Relaxed surfaces of Hf2TcAl (Fm-3m)

Miller indices refer to the conventional cell with roughly a = 6.6 Å. A slab's termination, or an adsorbate's site, needn't be the most stable one. Unless it was free, the lattice is the bulk crystal's, which may come from another functional.

A (110) slab (7 Al, 14 Hf and 7 Tc atoms), relaxed in r2SCAN:
28
Lattice="4.667 0 0 0 6.6001 0 0 0 29.0009" pbc="T T F"
Al 0 3.3 7.415
Hf 2.333 1.561 7.472
Hf 2.333 5.039 7.472
Tc 0 0 7.746
Al 2.333 0 9.823
Hf 0 1.666 9.822
Tc 2.333 3.3 9.804
Hf 0 4.934 9.822
Tc 0 0 12.192
Hf 2.333 1.652 12.162
Al 0 3.3 12.187
Hf 2.333 4.948 12.162
Al 2.333 0 14.5
Hf 0 1.644 14.5
Tc 2.333 3.3 14.5
Hf 0 4.957 14.5
Tc 0 0 16.809
Hf 2.333 1.652 16.839
Al 0 3.3 16.814
Hf 2.333 4.948 16.839
Al 2.333 0 19.178
Hf 0 1.666 19.179
Tc 2.333 3.3 19.197
Hf 0 4.934 19.179
Tc 0 0 21.254
Hf 2.333 1.561 21.529
Hf 2.333 5.039 21.529
Al 0 3.3 21.586

A (111) slab (8 Al, 16 Hf and 8 Tc atoms), relaxed in r2SCAN:
32
Lattice="4.667 0 0 0 8.0834 0 0 0 30.2423" pbc="T T F"
Al 0 2.713 7.609
Hf 2.333 1.23 8.427
Hf 0 5.49 8.485
Tc 2.333 4.007 9.49
Tc 0 0.032 9.571
Hf 2.333 6.714 10.193
Hf 0 2.717 10.361
Al 2.333 1.3 11.254
Al 0 5.436 11.291
Hf 2.333 4.041 12.247
Hf 0 0.006 12.286
Tc 0 2.696 13.244
Tc 2.333 6.73 13.236
Hf 2.333 1.338 14.148
Hf 0 5.399 14.156
Al 0 0.008 15.146
Al 2.333 4.033 15.096
Hf 0 2.704 16.094
Hf 2.333 6.726 16.086
Tc 2.333 1.345 16.998
Tc 0 5.395 17.007
Hf 0 0.001 17.995
Hf 2.333 4.036 17.956
Al 0 2.742 18.988
Al 2.333 6.689 18.951
Hf 2.333 1.325 19.882
Hf 0 5.411 20.049
Tc 2.333 4.009 20.671
Tc 0 0.035 20.752
Hf 0 2.812 21.815
Hf 2.333 6.636 21.757
Al 2.333 1.329 22.634

A (331) slab (14 Al, 28 Hf and 14 Tc atoms), relaxed in r2SCAN:
56
Lattice="9.3339 0 0 2.3335 10.1714 0 0 0 25.5992" pbc="T T F"
Al 4.662 3.002 7.563
Hf 2.225 1.559 7.964
Hf 7.108 1.566 7.964
Tc 4.664 0.141 8.531
Tc 9.331 0.026 8.567
Hf 4.694 8.655 8.623
Hf 9.312 8.658 8.613
Al 2.318 6.961 8.925
Al 7.016 6.972 8.932
Hf 9.321 5.247 9.292
Hf 4.679 5.321 9.3
Tc 2.357 3.734 9.878
Tc 6.979 3.726 9.897
Hf 9.338 2.231 10.081
Hf 4.664 2.148 10.206
Al 2.303 0.543 10.557
Al 7.033 0.559 10.553
Hf 2.328 9.081 10.932
Hf 7.006 9.107 10.932
Tc 9.33 7.438 11.238
Tc 4.671 7.468 11.262
Hf 2.328 5.877 11.625
Hf 7.005 5.89 11.626
Al 4.667 4.346 12
Al 9.333 4.32 12.002
Hf 2.335 2.695 12.428
Hf 6.998 2.697 12.437
Tc 4.669 1.067 12.82
Tc 9.332 1.074 12.779
Hf 4.666 9.618 13.171
Hf 9.337 9.616 13.162
Al 2.333 7.967 13.599
Al 7.001 7.993 13.597
Hf 4.672 6.436 13.974
Hf 9.329 6.422 13.973
Tc 2.329 4.845 14.337
Tc 7.004 4.875 14.362
Hf 4.672 3.232 14.668
Hf 9.328 3.206 14.667
Al 2.364 1.599 15.042
Al 6.967 1.583 15.046
Hf 2.337 10.165 15.393
Hf 6.996 10.082 15.518
Tc 4.644 8.579 15.721
Tc 9.355 8.587 15.702
Hf 2.321 6.992 16.3
Hf 7.013 7.066 16.307
Al 9.318 5.341 16.667
Al 4.682 5.352 16.674
Tc 4.67 2.115 17.033
Hf 2.307 3.658 16.977
Hf 7.022 3.654 16.987
Tc 9.337 2 17.068
Hf 2.442 0.582 17.635
Hf 6.893 0.576 17.635
Al 2.338 9.31 18.036

A (100) slab (5 Al, 10 Hf and 5 Tc atoms), relaxed in r2SCAN with the first 8 atoms held:
20
Lattice="4.667 0 0 0 4.667 0 0 0 29.8502" pbc="T T F"
Tc 0 0 12.45
Al 2.333 2.333 12.45
Hf 2.333 0 14.1
Hf 0 2.333 14.1
Al 0 0 15.75
Tc 2.333 2.333 15.75
Hf 2.333 0 17.4
Hf 0 2.333 17.4
Hf 2.333 0 7.573
Hf 0 2.333 7.573
Tc 2.333 2.333 9.083
Al 0 0 9.156
Hf 2.333 0 10.801
Hf 0 2.333 10.801
Tc 0 0 18.936
Al 2.333 2.333 19.092
Hf 2.333 0 20.712
Hf 0 2.333 20.712
Tc 2.333 2.333 22.04
Al 0 0 22.357

A (210) slab (14 Al, 28 Hf and 14 Tc atoms), relaxed in r2SCAN:
56
Lattice="6.6001 0 0 0 14.7583 0 0 0 25.3308" pbc="T T F"
Hf 1.638 2.087 7.692
Hf 4.962 2.087 7.692
Al 0 7.486 8.236
Al 3.3 14.64 8.184
Tc 0 0.129 8.503
Tc 3.3 7.26 8.582
Hf 1.664 5.224 8.903
Hf 4.936 5.224 8.903
Hf 1.55 12.506 8.947
Hf 5.051 12.506 8.947
Al 3.3 10.37 9.574
Tc 3.3 2.923 9.697
Al 0 2.974 9.771
Tc 0 10.451 9.866
Hf 1.645 8.157 10.408
Hf 4.955 8.157 10.408
Hf 1.652 0.712 10.5
Hf 4.948 0.712 10.5
Tc 0 5.848 11.148
Al 3.3 5.979 11.082
Al 0 13.245 11.211
Tc 3.3 13.261 11.193
Hf 1.675 3.729 11.913
Hf 4.925 3.729 11.913
Hf 1.672 11.06 11.93
Hf 4.928 11.06 11.93
Tc 0 1.476 12.665
Al 3.3 1.476 12.665
Al 0 8.855 12.665
Tc 3.3 8.855 12.665
Hf 1.672 6.65 13.401
Hf 4.928 6.65 13.401
Hf 1.675 13.981 13.418
Hf 4.925 13.981 13.418
Tc 3.3 4.449 14.138
Al 0 4.465 14.12
Al 3.3 11.731 14.249
Tc 0 11.862 14.183
Hf 1.652 2.239 14.831
Hf 4.948 2.239 14.831
Hf 1.645 9.553 14.922
Hf 4.955 9.553 14.922
Tc 0 7.259 15.464
Tc 3.3 0.029 15.634
Al 0 14.736 15.56
Al 3.3 7.34 15.757
Hf 1.55 5.204 16.383
Hf 5.051 5.204 16.383
Hf 1.664 12.486 16.428
Hf 4.936 12.486 16.428
Tc 3.3 10.45 16.749
Tc 0 2.823 16.828
Al 3.3 3.07 17.147
Al 0 10.224 17.094
Hf 1.638 0.864 17.639
Hf 4.962 0.864 17.639

A (310) slab (10 Al, 20 Hf and 10 Tc atoms), relaxed in r2SCAN:
40
Lattice="6.6001 0 0 0 10.4357 0 0 0 24.3921" pbc="T T F"
Al 3.3 0.135 7.52
Hf 1.657 5.193 7.653
Hf 4.943 5.193 7.653
Tc 0 10.4 7.89
Al 0 3.026 8.217
Hf 1.645 8.419 8.489
Hf 4.956 8.419 8.489
Tc 3.3 3.364 8.622
Hf 1.644 1.087 9.578
Hf 4.956 1.087 9.578
Tc 0 6.269 9.571
Al 3.3 6.304 9.633
Hf 1.633 4.157 10.597
Hf 4.967 4.157 10.597
Al 0 9.435 10.554
Tc 3.3 9.373 10.636
Tc 0 2.069 11.735
Al 3.3 2.104 11.7
Hf 1.641 7.328 11.685
Hf 4.959 7.328 11.685
Al 0 5.201 12.692
Tc 3.3 5.236 12.657
Hf 1.659 10.413 12.708
Hf 4.941 10.413 12.708
Hf 1.667 3.148 13.795
Hf 4.933 3.148 13.795
Al 3.3 8.305 13.838
Tc 0 8.368 13.756
Al 0 1.001 14.759
Tc 3.3 1.036 14.822
Hf 1.656 6.218 14.814
Hf 4.944 6.218 14.814
Tc 0 3.941 15.77
Hf 1.655 9.322 15.903
Hf 4.945 9.322 15.903
Al 3.3 4.279 16.176
Tc 3.3 7.34 16.502
Hf 1.643 2.112 16.739
Hf 4.957 2.112 16.739
Al 0 7.17 16.872

A (211) slab (8 Al, 16 Hf and 8 Tc atoms), relaxed in r2SCAN:
32
Lattice="4.667 0 0 0 11.4317 0 0 0 24.4307" pbc="T T F"
Al 0 1.995 7.532
Hf 0 4.864 7.518
Hf 0 10.643 7.752
Tc 0 7.428 7.906
Al 2.333 9.388 8.611
Hf 2.333 0.989 8.819
Hf 2.333 6.53 8.824
Tc 2.333 3.794 8.925
Tc 0 0.064 10.238
Hf 0 2.934 10.217
Al 0 5.784 10.186
Hf 0 8.589 10.169
Al 2.333 1.884 11.544
Hf 2.333 10.461 11.492
Hf 2.333 4.759 11.555
Tc 2.333 7.615 11.563
Hf 0 0.97 12.939
Tc 0 3.817 12.867
Hf 0 6.673 12.876
Al 0 9.547 12.886
Al 2.333 5.648 14.245
Hf 2.333 8.498 14.213
Tc 2.333 11.368 14.193
Hf 2.333 2.843 14.262
Tc 0 7.638 15.505
Hf 0 4.902 15.607
Hf 0 10.442 15.611
Al 0 2.044 15.82
Tc 2.333 4.004 16.525
Hf 2.333 0.789 16.679
Hf 2.333 6.567 16.913
Al 2.333 9.436 16.899
